Relaxed structures: P-62m Pd2Si(0001) on Fm-3m Ni(111)

1 cell of Pd2Si(0001) on 7 of Ni(111), with [11-20] along [2-31]; the film is strained by +0.4% and +0.4% in the plane and −0.6% along its normal. The learned potential PET-MAD placed the film on the substrate, for up to three pairs of terminations. DFT then relaxed up to 6 Å on each side of the interface, with the rest of the substrate held and the rest of the film rigid, and the same atoms of each slab alone.

The interface (42 Ni, 24 Pd and 12 Si atoms), relaxed in r2SCAN+rVV10:
78
Lattice="-1.2265 6.3729 0 -4.9059 -4.2486 0 0 0 38.4" pbc="T T F"
Ni -4.906 -1.416 7.125
Ni -2.453 -1.416 7.125
Ni -3.679 0.708 7.125
Ni -1.226 0.708 7.125
Ni -4.906 2.832 7.125
Ni -2.453 2.832 7.125
Ni -1.226 4.957 7.125
Ni -4.906 -2.832 9.128
Ni -3.679 -0.708 9.128
Ni -1.226 -0.708 9.128
Ni -4.906 1.416 9.128
Ni -2.453 1.416 9.128
Ni -3.679 3.541 9.128
Ni -1.226 3.541 9.128
Ni -3.679 -2.124 11.131
Ni -4.906 0 11.131
Ni -2.453 0 11.131
Ni 0 0 11.131
Ni -3.679 2.124 11.131
Ni -1.226 2.124 11.131
Ni -2.453 4.249 11.131
Ni -4.911 -1.42 13.129
Ni -2.446 -1.421 13.129
Ni -3.678 0.714 13.129
Ni -1.227 0.706 13.133
Ni -4.905 2.833 13.133
Ni -2.452 2.831 13.136
Ni -1.224 4.955 13.134
Ni -4.914 -2.839 15.132
Ni -3.679 -0.708 15.08
Ni -1.216 -0.713 15.132
Ni -4.906 1.427 15.131
Ni -2.458 1.423 15.141
Ni -3.67 3.541 15.141
Ni -1.229 3.532 15.14
Ni -3.7 -2.082 17.064
Ni -4.86 -0.002 17.065
Ni -2.478 -0.038 17.068
Ni 0 0.001 17.144
Ni -3.673 2.126 17.18
Ni -1.231 2.129 17.179
Ni -2.454 4.243 17.179
Si -3.678 -0.705 19.075
Si -2.452 2.833 19.162
Pd -1.572 0.621 19.264
Pd -4.809 3.182 19.263
Pd -0.974 4.7 19.264
Pd -5.283 -1.698 20.944
Pd -2.017 -1.603 20.942
Pd -3.731 1.181 20.939
Si -4.903 -4.247 20.953
Si -2.448 2.834 22.626
Si -3.675 -0.708 22.722
Pd -1.611 0.59 22.665
Pd -4.811 3.226 22.665
Pd -0.925 4.684 22.664
Pd -5.384 -1.74 24.386
Pd -3.718 1.287 24.385
Si -6.129 2.125 24.386
Pd -3.153 4.703 24.385
Si -3.676 -0.708 26.121
Pd -5.802 0.436 26.121
Pd -1.624 0.563 26.121
Si -2.449 2.834 26.12
Pd -4.828 3.251 26.121
Pd -3.711 1.285 27.816
Si -6.129 2.125 27.833
Pd -0.485 2.515 27.816
Pd -3.157 4.696 27.817
Pd -5.798 0.415 29.536
Pd -1.642 0.572 29.533
Pd -4.812 3.266 29.535
Si -3.675 -0.707 29.724
Si -2.449 2.836 29.727
Pd -5.369 -1.828 31.173
Pd -1.859 -1.609 31.171
Pd -3.799 1.318 31.173
Si -6.128 2.126 31.296

The strained slab of P-62m Pd2Si(0001) alone (24 Pd and 12 Si atoms), relaxed in r2SCAN+rVV10:
36
Lattice="-1.2265 6.3729 0 -4.9059 -4.2486 0 0 0 25.6" pbc="T T F"
Pd -5.789 0.364 6.76
Pd -1.691 0.588 6.761
Pd -4.772 3.299 6.76
Si -3.675 -0.708 7.06
Si -2.448 2.834 7.061
Si -6.128 2.125 8.366
Pd -5.379 -1.766 8.464
Pd -3.74 1.297 8.461
Pd -3.133 4.719 8.464
Pd -5.806 0.448 10.174
Pd -1.611 0.561 10.172
Pd -4.837 3.243 10.174
Si -3.677 -0.708 10.286
Si -2.45 2.834 10.287
Pd -5.384 -1.74 11.919
Pd -3.718 1.287 11.919
Si -6.129 2.126 11.919
Pd -3.152 4.703 11.919
Si -3.675 -0.708 13.654
Pd -5.802 0.436 13.654
Pd -1.623 0.563 13.655
Si -2.449 2.834 13.653
Pd -4.828 3.251 13.654
Pd -3.711 1.285 15.35
Pd -0.484 2.515 15.35
Si -6.128 2.125 15.367
Pd -3.156 4.696 15.35
Pd -5.798 0.415 17.069
Pd -1.642 0.572 17.066
Pd -4.811 3.266 17.069
Si -3.675 -0.707 17.257
Si -2.449 2.836 17.261
Pd -5.369 -1.828 18.707
Pd -1.859 -1.609 18.704
Pd -3.799 1.318 18.706
Si -6.128 2.127 18.829

The interface (42 Ni, 24 Pd and 12 Si atoms), relaxed in r2SCAN+rVV10:
78
Lattice="-1.2265 6.3729 0 -4.9059 -4.2486 0 0 0 38.4" pbc="T T F"
Ni -4.906 -1.416 7.176
Ni -2.453 -1.416 7.176
Ni -3.679 0.708 7.176
Ni -1.226 0.708 7.176
Ni -4.906 2.832 7.176
Ni -2.453 2.832 7.176
Ni -1.226 4.957 7.176
Ni -4.906 -2.832 9.178
Ni -3.679 -0.708 9.178
Ni -1.226 -0.708 9.178
Ni -4.906 1.416 9.178
Ni -2.453 1.416 9.178
Ni -3.679 3.541 9.178
Ni -1.226 3.541 9.178
Ni -3.679 -2.124 11.181
Ni -4.906 0 11.181
Ni -2.453 0 11.181
Ni 0 0 11.181
Ni -3.679 2.124 11.181
Ni -1.226 2.124 11.181
Ni -2.453 4.249 11.181
Ni -4.906 -1.411 13.185
Ni -2.452 -1.421 13.185
Ni -3.68 0.708 13.182
Ni -1.231 0.705 13.184
Ni -4.901 2.83 13.184
Ni -2.449 2.835 13.185
Ni -1.231 4.958 13.185
Ni -4.907 -2.831 15.149
Ni -3.675 -0.705 15.177
Ni -1.233 -0.714 15.197
Ni -4.91 1.413 15.178
Ni -2.458 1.423 15.176
Ni -3.67 3.542 15.197
Ni -1.231 3.552 15.196
Ni -3.691 -2.131 17.143
Ni -0.009 0.021 17.141
Ni -1.218 2.128 17.14
Ni -4.89 -0.006 17.179
Ni -2.457 0.029 17.173
Ni -3.704 2.117 17.175
Ni -2.457 4.255 17.275
Si -4.912 -2.816 19.025
Pd -2.893 -1.203 19.326
Pd -5.762 0.996 19.325
Pd -2.409 2.391 19.323
Si -3.687 0.726 20.784
Pd -5.186 -1.159 20.928
Pd -1.306 0.374 20.921
Pd -4.57 2.964 20.922
Si -2.463 4.268 20.951
Pd -2.95 -1.153 22.628
Pd -5.683 1.029 22.629
Pd -2.43 2.301 22.632
Si -4.914 -2.815 22.651
Pd -5.238 -1.124 24.358
Pd -1.309 0.307 24.358
Si -3.686 0.725 24.358
Pd -4.515 2.993 24.358
Si -2.462 4.266 24.357
Si -4.914 -2.815 26.093
Pd -2.985 -1.144 26.093
Pd -5.656 1.052 26.093
Pd -2.421 2.268 26.093
Si -2.464 4.267 27.747
Pd -5.238 -1.131 27.82
Pd -1.306 0.312 27.821
Si -3.689 0.724 27.754
Pd -4.521 2.994 27.82
Pd -3.007 -1.171 29.523
Pd -5.669 1.085 29.525
Pd -2.386 2.264 29.526
Si -4.913 -2.815 29.639
Si -3.687 0.726 30.947
Si -2.461 4.267 30.963
Pd -5.249 -1.051 31.241
Pd -1.365 0.261 31.243
Pd -4.444 2.969 31.244

The strained slab of P-62m Pd2Si(0001) alone (24 Pd and 12 Si atoms), relaxed in r2SCAN+rVV10:
36
Lattice="-1.2265 6.3729 0 -4.9059 -4.2486 0 0 0 25.6" pbc="T T F"
Si -4.908 -2.814 6.788
Pd -3.047 -1.198 6.888
Pd -5.666 1.121 6.893
Pd -2.333 2.254 6.89
Si -3.681 0.725 8.331
Si -2.455 4.265 8.339
Pd -5.239 -1.108 8.539
Pd -1.323 0.293 8.518
Pd -4.489 2.985 8.522
Si -4.909 -2.823 10.221
Pd -2.972 -1.158 10.256
Pd -5.657 1.052 10.255
Pd -2.422 2.247 10.255
Pd -1.305 0.302 11.95
Si -3.682 0.72 11.95
Pd -4.511 2.988 11.95
Si -2.458 4.261 11.949
Pd -5.234 -1.129 11.95
Si -4.91 -2.82 13.685
Pd -2.981 -1.149 13.685
Pd -5.652 1.047 13.685
Pd -2.417 2.263 13.685
Si -3.684 0.719 15.346
Si -2.459 4.262 15.339
Pd -5.234 -1.136 15.412
Pd -1.301 0.307 15.413
Pd -4.517 2.989 15.412
Pd -3.003 -1.176 17.115
Pd -5.665 1.079 17.117
Pd -2.382 2.259 17.118
Si -4.909 -2.82 17.23
Si -3.683 0.721 18.539
Si -2.457 4.262 18.555
Pd -5.245 -1.056 18.833
Pd -1.361 0.255 18.835
Pd -4.439 2.964 18.836
